Relaxed structures from a DFT study of these cases:
- methylsilane adsorbed on Si(100)-(2×1), with one Cl on each dimer atom
- the reaction Cl* + SiH3Me → H* + SiH2MeCl (SiH3Me = methylsilane) on Si(100)-(2×1), with one Cl on each dimer atom
- the reaction SiH3Me → SiH2Me* + H* (opening one of the surface's Si-Si bonds; SiH3Me = methylsilane) on Si(100)-(2×1), with one Cl on each dimer atom

They can include metastable forms and reference structures, such as a clean host or a free molecule. Learned potentials proposed many of the starting structures, and made any amorphous part.

A slab (CCl8H22Si57), relaxed in r2SCAN+rVV10 with the first 32 atoms held:
88
Lattice="10.8715 0 0 0 10.8715 0 0 0 30" pbc="T T F"
H 0.805 0.805 6.004
H 6.24 0.804 6
H 1.913 1.913 6.004
H 7.35 1.914 6
H 3.523 3.523 6.004
H 8.958 3.522 6
H 4.63 4.63 6.004
H 10.068 4.632 6
H 0.804 6.24 6
H 6.241 6.241 6.004
H 7.348 7.348 6.004
H 1.914 7.35 6
H 3.522 8.958 6
H 8.959 8.959 6.004
H 4.632 10.068 6
H 10.066 10.066 6.004
Si 0 0 6.927
Si 5.436 0 6.927
Si 2.718 2.718 6.927
Si 8.154 2.718 6.927
Si 0 5.436 6.927
Si 5.436 5.436 6.927
Si 2.718 8.154 6.927
Si 8.154 8.154 6.927
Si 4.077 1.359 8.286
Si 9.513 1.359 8.286
Si 1.359 4.077 8.286
Si 6.795 4.077 8.286
Si 4.077 6.795 8.286
Si 9.513 6.795 8.286
Si 1.359 9.513 8.286
Si 6.795 9.513 8.286
Si 8.132 0.022 9.643
Si 5.457 2.696 9.643
Si 10.85 2.74 9.642
Si 8.176 5.414 9.643
Si 2.696 5.458 9.643
Si 0.022 8.132 9.643
Si 5.414 8.176 9.642
Si 2.74 10.85 9.643
Si 1.359 1.359 10.921
Si 4.077 4.077 10.922
Si 6.795 6.795 10.922
Si 9.513 9.513 10.922
Si 6.795 1.359 11.077
Si 9.513 4.077 11.077
Si 1.359 6.795 11.077
Si 4.077 9.513 11.077
Si 0.001 0 12.243
Si 2.717 2.719 12.243
Si 5.436 5.437 12.243
Si 8.154 8.154 12.244
Si 5.436 0 12.473
Si 8.154 2.718 12.472
Si 0 5.435 12.474
Si 2.719 8.154 12.473
Si 9.579 1.294 13.722
Si 4.01 1.424 13.723
Si 1.424 4.011 13.725
Si 6.729 4.143 13.722
Si 4.143 6.729 13.725
Si 9.447 6.859 13.724
Si 6.86 9.447 13.724
Si 1.294 9.578 13.723
Si 2.213 0.504 14.936
Si 0.502 2.214 14.939
Si 4.933 3.221 14.934
Si 3.222 4.932 14.937
Si 7.651 5.937 14.939
Si 5.941 7.649 14.937
Si 10.369 8.656 14.935
Si 8.659 10.367 14.933
Cl 2.716 0.007 16.87
Cl 0.003 2.707 16.873
Cl 5.441 2.726 16.866
Cl 2.727 5.427 16.873
Cl 8.145 5.437 16.872
Cl 5.446 8.149 16.874
Cl 10.865 8.162 16.871
Cl 8.177 10.865 16.873
H 5.501 10.797 18.427
H 7.298 2.167 19.443
C 5.328 0.22 19.463
H 4.503 0.934 19.474
H 5.017 10.206 20.019
Si 6.869 0.967 20.209
H 7.988 10.862 20.195
H 6.627 1.378 21.615

A slab (CCl8H22Si57), relaxed in r2SCAN+rVV10 with the first 32 atoms held:
88
Lattice="10.8715 0 0 0 10.8715 0 0 0 30" pbc="T T F"
H 0.805 0.805 6.004
H 6.24 0.804 6
H 1.913 1.913 6.004
H 7.35 1.914 6
H 3.523 3.523 6.004
H 8.958 3.522 6
H 4.63 4.63 6.004
H 10.068 4.632 6
H 0.804 6.24 6
H 6.241 6.241 6.004
H 7.348 7.348 6.004
H 1.914 7.35 6
H 3.522 8.958 6
H 8.959 8.959 6.004
H 4.632 10.068 6
H 10.066 10.066 6.004
Si 0 0 6.927
Si 5.436 0 6.927
Si 2.718 2.718 6.927
Si 8.154 2.718 6.927
Si 0 5.436 6.927
Si 5.436 5.436 6.927
Si 2.718 8.154 6.927
Si 8.154 8.154 6.927
Si 4.077 1.359 8.286
Si 9.513 1.359 8.286
Si 1.359 4.077 8.286
Si 6.795 4.077 8.286
Si 4.077 6.795 8.286
Si 9.513 6.795 8.286
Si 1.359 9.513 8.286
Si 6.795 9.513 8.286
Si 8.132 0.022 9.643
Si 5.458 2.696 9.643
Si 10.849 2.74 9.643
Si 8.175 5.415 9.644
Si 2.696 5.458 9.642
Si 0.022 8.132 9.643
Si 5.415 8.175 9.644
Si 2.74 10.85 9.643
Si 1.359 1.359 10.921
Si 4.078 4.078 10.921
Si 6.794 6.795 10.926
Si 9.511 9.511 10.921
Si 6.795 1.359 11.077
Si 9.512 4.077 11.077
Si 1.359 6.795 11.077
Si 4.077 9.512 11.077
Si 2.719 2.719 12.241
Si 5.435 5.435 12.248
Si 8.154 8.154 12.247
Si -0.001 10.87 12.24
Si 5.437 0 12.474
Si 8.153 2.719 12.474
Si -0.001 5.437 12.474
Si 2.718 8.153 12.474
Si 9.578 1.292 13.72
Si 4.011 1.426 13.72
Si 1.425 4.011 13.721
Si 6.729 4.141 13.729
Si 4.141 6.729 13.728
Si 9.448 6.861 13.728
Si 6.861 9.448 13.728
Si 1.292 9.578 13.721
Si 2.215 0.503 14.93
Si 0.502 2.214 14.93
Si 4.93 3.22 14.94
Si 3.22 4.93 14.938
Si 7.651 5.939 14.941
Si 5.94 7.65 14.94
Si 10.37 8.658 14.941
Si 8.66 10.369 14.94
Cl 8.172 0.001 16.875
Cl 5.411 2.722 16.879
Cl 10.854 2.724 16.857
Cl 2.719 5.413 16.877
Cl 8.145 5.444 16.876
Cl 5.444 8.143 16.876
Cl 0 8.169 16.876
Cl 2.729 10.868 16.857
H 2.352 2.631 18.786
H 0.521 0.186 19.179
H 3.232 1.476 19.788
C 2.385 2.164 19.771
H 10.51 2.216 20.118
Si 0.788 1.274 20.154
H 2.573 2.945 20.51
H 0.844 0.672 21.512

A slab (CCl8H22Si57), relaxed in r2SCAN+rVV10 with the first 32 atoms held:
88
Lattice="10.8715 0 0 0 10.8715 0 0 0 30" pbc="T T F"
H 0.805 0.805 6.004
H 6.24 0.804 6
H 1.913 1.913 6.004
H 7.35 1.914 6
H 3.523 3.523 6.004
H 8.958 3.522 6
H 4.63 4.63 6.004
H 10.068 4.632 6
H 0.804 6.24 6
H 6.241 6.241 6.004
H 7.348 7.348 6.004
H 1.914 7.35 6
H 3.522 8.958 6
H 8.959 8.959 6.004
H 4.632 10.068 6
H 10.066 10.066 6.004
Si 0 0 6.927
Si 5.436 0 6.927
Si 2.718 2.718 6.927
Si 8.154 2.718 6.927
Si 0 5.436 6.927
Si 5.436 5.436 6.927
Si 2.718 8.154 6.927
Si 8.154 8.154 6.927
Si 4.077 1.359 8.286
Si 9.513 1.359 8.286
Si 1.359 4.077 8.286
Si 6.795 4.077 8.286
Si 4.077 6.795 8.286
Si 9.513 6.795 8.286
Si 1.359 9.513 8.286
Si 6.795 9.513 8.286
Si 8.132 0.022 9.642
Si 5.458 2.696 9.643
Si 10.85 2.74 9.642
Si 8.176 5.414 9.643
Si 2.697 5.458 9.642
Si 0.022 8.132 9.643
Si 5.414 8.176 9.642
Si 2.74 10.85 9.643
Si 1.359 1.36 10.923
Si 4.076 4.077 10.922
Si 6.793 6.794 10.921
Si 9.512 9.513 10.921
Si 6.795 1.359 11.077
Si 9.513 4.076 11.077
Si 1.36 6.794 11.076
Si 4.078 9.513 11.077
Si -0.001 0.001 12.243
Si 2.717 2.719 12.245
Si 5.435 5.436 12.244
Si 8.152 8.155 12.241
Si 5.437 0.001 12.474
Si 8.154 2.718 12.475
Si 0.001 5.434 12.472
Si 2.72 8.152 12.472
Si 9.579 1.294 13.727
Si 4.013 1.426 13.724
Si 1.425 4.013 13.728
Si 6.729 4.143 13.725
Si 4.143 6.729 13.725
Si 9.446 6.859 13.717
Si 6.861 9.447 13.726
Si 1.296 9.578 13.72
Si 2.216 0.502 14.933
Si 0.506 2.213 14.94
Si 4.931 3.223 14.939
Si 3.221 4.935 14.943
Si 7.652 5.939 14.936
Si 5.941 7.65 14.939
Si 10.37 8.653 14.926
Si 8.661 10.365 14.937
Cl 0.018 2.698 16.88
Cl 5.431 2.72 16.872
Cl 2.723 5.442 16.874
Cl 8.154 5.44 16.869
Cl 5.441 8.144 16.872
Cl 10.865 8.131 16.856
Cl 2.712 10.866 16.866
Cl 8.178 10.852 16.879
H 2.997 8.38 18.854
H 0.505 10.144 19.111
H 1.077 7.191 19.672
Si 1.986 8.336 19.941
C 1.034 9.939 20.043
H 1.705 10.777 20.24
H 0.299 9.9 20.848
H 2.695 8.067 21.219

A slab (CCl8H22Si57), relaxed in r2SCAN+rVV10 with the first 32 atoms held:
88
Lattice="10.8715 0 0 0 10.8715 0 0 0 30" pbc="T T F"
H 0.805 0.805 6.004
H 6.24 0.804 6
H 1.913 1.913 6.004
H 7.35 1.914 6
H 3.523 3.523 6.004
H 8.958 3.522 6
H 4.63 4.63 6.004
H 10.068 4.632 6
H 0.804 6.24 6
H 6.241 6.241 6.004
H 7.348 7.348 6.004
H 1.914 7.35 6
H 3.522 8.958 6
H 8.959 8.959 6.004
H 4.632 10.068 6
H 10.066 10.066 6.004
Si 0 0 6.927
Si 5.436 0 6.927
Si 2.718 2.718 6.927
Si 8.154 2.718 6.927
Si 0 5.436 6.927
Si 5.436 5.436 6.927
Si 2.718 8.154 6.927
Si 8.154 8.154 6.927
Si 4.077 1.359 8.286
Si 9.513 1.359 8.286
Si 1.359 4.077 8.286
Si 6.795 4.077 8.286
Si 4.077 6.795 8.286
Si 9.513 6.795 8.286
Si 1.359 9.513 8.286
Si 6.795 9.513 8.286
Si 8.132 0.022 9.643
Si 5.458 2.696 9.643
Si 10.85 2.74 9.643
Si 8.176 5.414 9.643
Si 2.696 5.458 9.643
Si 0.022 8.133 9.643
Si 5.414 8.176 9.643
Si 2.74 10.85 9.643
Si 1.359 1.359 10.922
Si 4.077 4.077 10.922
Si 6.795 6.795 10.922
Si 9.513 9.513 10.923
Si 6.795 1.359 11.077
Si 9.513 4.077 11.077
Si 1.359 6.795 11.077
Si 4.077 9.513 11.077
Si 0 0.001 12.246
Si 2.718 2.717 12.243
Si 5.436 5.436 12.243
Si 8.154 8.154 12.244
Si 5.436 0 12.474
Si 8.154 2.718 12.474
Si 0 5.436 12.473
Si 2.717 8.155 12.474
Si 9.579 1.295 13.727
Si 4.01 1.424 13.724
Si 1.424 4.01 13.722
Si 6.73 4.143 13.724
Si 4.142 6.73 13.723
Si 9.448 6.862 13.725
Si 6.861 9.448 13.725
Si 1.294 9.579 13.727
Si 2.215 0.504 14.94
Si 0.505 2.216 14.941
Si 4.932 3.222 14.935
Si 3.22 4.932 14.933
Si 7.651 5.94 14.937
Si 5.94 7.65 14.936
Si 10.369 8.657 14.94
Si 8.658 10.368 14.938
Cl 2.713 0.013 16.876
Cl 0.014 2.715 16.876
Cl 5.426 2.72 16.87
Cl 2.711 5.434 16.865
Cl 8.149 5.444 16.872
Cl 5.439 8.145 16.872
Cl 10.865 8.159 16.875
Cl 8.159 10.865 16.872
H 5.349 5.459 18.509
H 3.497 3.294 19.609
C 5.472 5.241 19.571
H 6.295 4.532 19.672
H 5.761 6.167 20.073
H 2.782 5.525 20.158
Si 3.896 4.551 20.295
H 4.07 4.254 21.74

A slab (CCl8H22Si57), relaxed in r2SCAN+rVV10 with the first 32 atoms held:
88
Lattice="10.8715 0 0 0 10.8715 0 0 0 30" pbc="T T F"
H 0.805 0.805 6.004
H 6.24 0.804 6
H 1.913 1.913 6.004
H 7.35 1.914 6
H 3.523 3.523 6.004
H 8.958 3.522 6
H 4.63 4.63 6.004
H 10.068 4.632 6
H 0.804 6.24 6
H 6.241 6.241 6.004
H 7.348 7.348 6.004
H 1.914 7.35 6
H 3.522 8.958 6
H 8.959 8.959 6.004
H 4.632 10.068 6
H 10.066 10.066 6.004
Si 0 0 6.927
Si 5.436 0 6.927
Si 2.718 2.718 6.927
Si 8.154 2.718 6.927
Si 0 5.436 6.927
Si 5.436 5.436 6.927
Si 2.718 8.154 6.927
Si 8.154 8.154 6.927
Si 4.077 1.359 8.286
Si 9.513 1.359 8.286
Si 1.359 4.077 8.286
Si 6.795 4.077 8.286
Si 4.077 6.795 8.286
Si 9.513 6.795 8.286
Si 1.359 9.513 8.286
Si 6.795 9.513 8.286
Si 8.132 0.022 9.642
Si 5.458 2.696 9.643
Si 10.85 2.74 9.642
Si 8.176 5.414 9.643
Si 2.696 5.458 9.642
Si 0.022 8.132 9.643
Si 5.414 8.176 9.642
Si 2.74 10.85 9.643
Si 1.359 1.36 10.922
Si 4.077 4.078 10.922
Si 6.794 6.795 10.922
Si 9.512 9.513 10.922
Si 6.796 1.359 11.077
Si 9.513 4.076 11.077
Si 1.359 6.794 11.077
Si 4.078 9.513 11.077
Si 0 0.001 12.243
Si 2.717 2.72 12.243
Si 5.436 5.436 12.245
Si 8.152 8.155 12.244
Si 5.437 0 12.473
Si 8.154 2.718 12.475
Si 0 5.434 12.474
Si 2.719 8.152 12.472
Si 9.579 1.293 13.726
Si 4.013 1.426 13.72
Si 1.425 4.012 13.728
Si 6.729 4.143 13.725
Si 4.143 6.729 13.726
Si 9.446 6.859 13.721
Si 6.86 9.447 13.727
Si 1.294 9.577 13.72
Si 2.218 0.501 14.93
Si 0.507 2.211 14.938
Si 4.932 3.221 14.939
Si 3.221 4.933 14.941
Si 7.65 5.94 14.938
Si 5.938 7.651 14.941
Si 10.37 8.654 14.931
Si 8.66 10.365 14.938
Cl 2.733 0.005 16.861
Cl 0.019 2.695 16.88
Cl 5.432 2.719 16.871
Cl 2.725 5.434 16.874
Cl 8.154 5.441 16.871
Cl 5.437 8.147 16.874
Cl 0.007 8.152 16.861
Cl 8.176 10.856 16.879
H 0.178 0.013 18.672
H 2.026 8.5 19.257
H 10.152 9.763 19.695
C 0.112 10.469 19.678
H 2.845 10.592 20.11
Si 1.71 9.634 20.165
H 10.751 0.411 20.367
H 1.624 9.102 21.549

A slab (CCl8H22Si57), relaxed in r2SCAN+rVV10 with the first 32 atoms held:
88
Lattice="10.8715 0 0 0 10.8715 0 0 0 30" pbc="T T F"
H 0.805 0.805 6.004
H 6.24 0.804 6
H 1.913 1.913 6.004
H 7.35 1.914 6
H 3.523 3.523 6.004
H 8.958 3.522 6
H 4.63 4.63 6.004
H 10.068 4.632 6
H 0.804 6.24 6
H 6.241 6.241 6.004
H 7.348 7.348 6.004
H 1.914 7.35 6
H 3.522 8.958 6
H 8.959 8.959 6.004
H 4.632 10.068 6
H 10.066 10.066 6.004
Si 0 0 6.927
Si 5.436 0 6.927
Si 2.718 2.718 6.927
Si 8.154 2.718 6.927
Si 0 5.436 6.927
Si 5.436 5.436 6.927
Si 2.718 8.154 6.927
Si 8.154 8.154 6.927
Si 4.077 1.359 8.286
Si 9.513 1.359 8.286
Si 1.359 4.077 8.286
Si 6.795 4.077 8.286
Si 4.077 6.795 8.286
Si 9.513 6.795 8.286
Si 1.359 9.513 8.286
Si 6.795 9.513 8.286
Si 8.133 0.022 9.642
Si 5.458 2.696 9.643
Si 10.85 2.74 9.642
Si 8.176 5.414 9.643
Si 2.696 5.457 9.642
Si 0.022 8.132 9.643
Si 5.414 8.176 9.642
Si 2.74 10.85 9.643
Si 1.359 1.359 10.922
Si 4.077 4.078 10.922
Si 6.795 6.796 10.922
Si 9.513 9.513 10.922
Si 6.796 1.359 11.077
Si 9.514 4.077 11.077
Si 1.359 6.794 11.077
Si 4.077 9.512 11.077
Si -0.001 0 12.245
Si 2.718 2.719 12.243
Si 5.436 5.438 12.244
Si 8.155 8.153 12.245
Si 8.156 2.717 12.474
Si 0.001 5.435 12.476
Si 2.718 8.152 12.474
Si 5.438 10.87 12.472
Si 9.579 1.293 13.728
Si 4.012 1.422 13.72
Si 1.425 4.01 13.727
Si 6.731 4.144 13.721
Si 4.143 6.729 13.728
Si 9.447 6.86 13.727
Si 6.861 9.446 13.726
Si 1.292 9.576 13.723
Si 2.217 0.5 14.932
Si 0.507 2.211 14.94
Si 4.935 3.219 14.93
Si 3.225 4.928 14.938
Si 7.65 5.939 14.94
Si 5.939 7.651 14.942
Si 10.368 8.657 14.94
Si 8.656 10.368 14.941
Cl 2.727 0 16.863
Cl 0.023 2.701 16.881
Cl 5.445 2.723 16.862
Cl 2.736 5.412 16.88
Cl 8.148 5.438 16.874
Cl 5.444 8.152 16.875
Cl 10.87 8.159 16.874
Cl 8.155 10.866 16.874
H 2.852 2.679 18.686
H 4.766 0.345 19.309
C 2.825 2.29 19.704
H 2.016 1.558 19.762
H 5.569 2.493 20.03
Si 4.459 1.516 20.173
H 2.582 3.114 20.377
H 4.436 1.051 21.584

A molecule (CClH5Si), relaxed in r2SCAN+rVV10:
8
CClH5Si
Cl -0.156 -0.146 -2.411
Si -0.102 0.669 -0.517
H 1.024 1.629 -0.485
H -1.375 1.396 -0.315
C 0.118 -0.679 0.735
H 1.048 -1.222 0.563
H 0.151 -0.256 1.741
H -0.707 -1.391 0.69

A slab (CCl8H22Si57), relaxed in r2SCAN+rVV10 with the first 32 atoms held:
88
Lattice="10.8715 0 0 0 10.8715 0 0 0 30" pbc="T T F"
H 0.805 0.805 6.004
H 6.24 0.804 6
H 1.913 1.913 6.004
H 7.35 1.914 6
H 3.523 3.523 6.004
H 8.958 3.522 6
H 4.63 4.63 6.004
H 10.068 4.632 6
H 0.804 6.24 6
H 6.241 6.241 6.004
H 7.348 7.348 6.004
H 1.914 7.35 6
H 3.522 8.958 6
H 8.959 8.959 6.004
H 4.632 10.068 6
H 10.066 10.066 6.004
Si 0 0 6.927
Si 5.436 0 6.927
Si 2.718 2.718 6.927
Si 8.154 2.718 6.927
Si 0 5.436 6.927
Si 5.436 5.436 6.927
Si 2.718 8.154 6.927
Si 8.154 8.154 6.927
Si 4.077 1.359 8.286
Si 9.513 1.359 8.286
Si 1.359 4.077 8.286
Si 6.795 4.077 8.286
Si 4.077 6.795 8.286
Si 9.513 6.795 8.286
Si 1.359 9.513 8.286
Si 6.795 9.513 8.286
Si 2.728 0.004 9.634
Si 8.122 0.025 9.64
Si 5.443 2.705 9.648
Si 2.696 5.45 9.648
Si 0.031 8.111 9.639
Si 5.417 8.177 9.631
Si 10.855 2.74 9.651
Si 8.197 5.405 9.652
Si 1.365 1.378 10.95
Si 6.797 6.789 10.902
Si 9.51 9.495 10.885
Si 4.053 4.066 10.952
Si 4.083 9.547 11.03
Si 6.782 1.372 11.073
Si 9.549 4.078 11.113
Si 1.364 6.773 11.093
Si 5.425 5.452 12.227
Si 8.169 8.133 12.214
Si 10.845 10.857 12.201
Si 2.718 2.715 12.329
Si 2.713 8.216 12.401
Si 5.42 0.006 12.466
Si 8.134 2.732 12.468
Si 0.069 5.396 12.565
Si 4.184 6.865 13.625
Si 9.529 1.248 13.668
Si 6.7 4.166 13.712
Si 9.447 6.833 13.71
Si 6.872 9.447 13.665
Si 1.269 9.576 13.676
Si 3.998 1.382 13.784
Si 1.456 3.929 13.911
H 3.293 5.957 14.414
Si 7.635 5.952 14.929
Si 5.97 7.694 14.908
Si 10.352 8.64 14.887
Si 8.65 10.333 14.902
Si 2.163 0.435 14.975
Si 0.383 2.121 14.954
Si 5.037 3.121 15.001
Si 3.059 4.296 15.71
H 2.875 7.372 16.613
Cl 6.021 2.409 16.674
Cl 10.334 2.7 16.713
Cl 5.609 8.301 16.843
Cl 2.681 10.45 16.78
Cl 8.062 5.522 16.899
Cl 10.749 8.158 16.85
Cl 8.246 10.705 16.883
Cl 2.672 2.826 17.201
Si 2.837 6.041 17.264
H 1.47 5.786 17.786
H 5.122 5.762 18.225
C 4.105 5.804 18.615
H 3.898 4.877 19.15
H 4.048 6.634 19.323
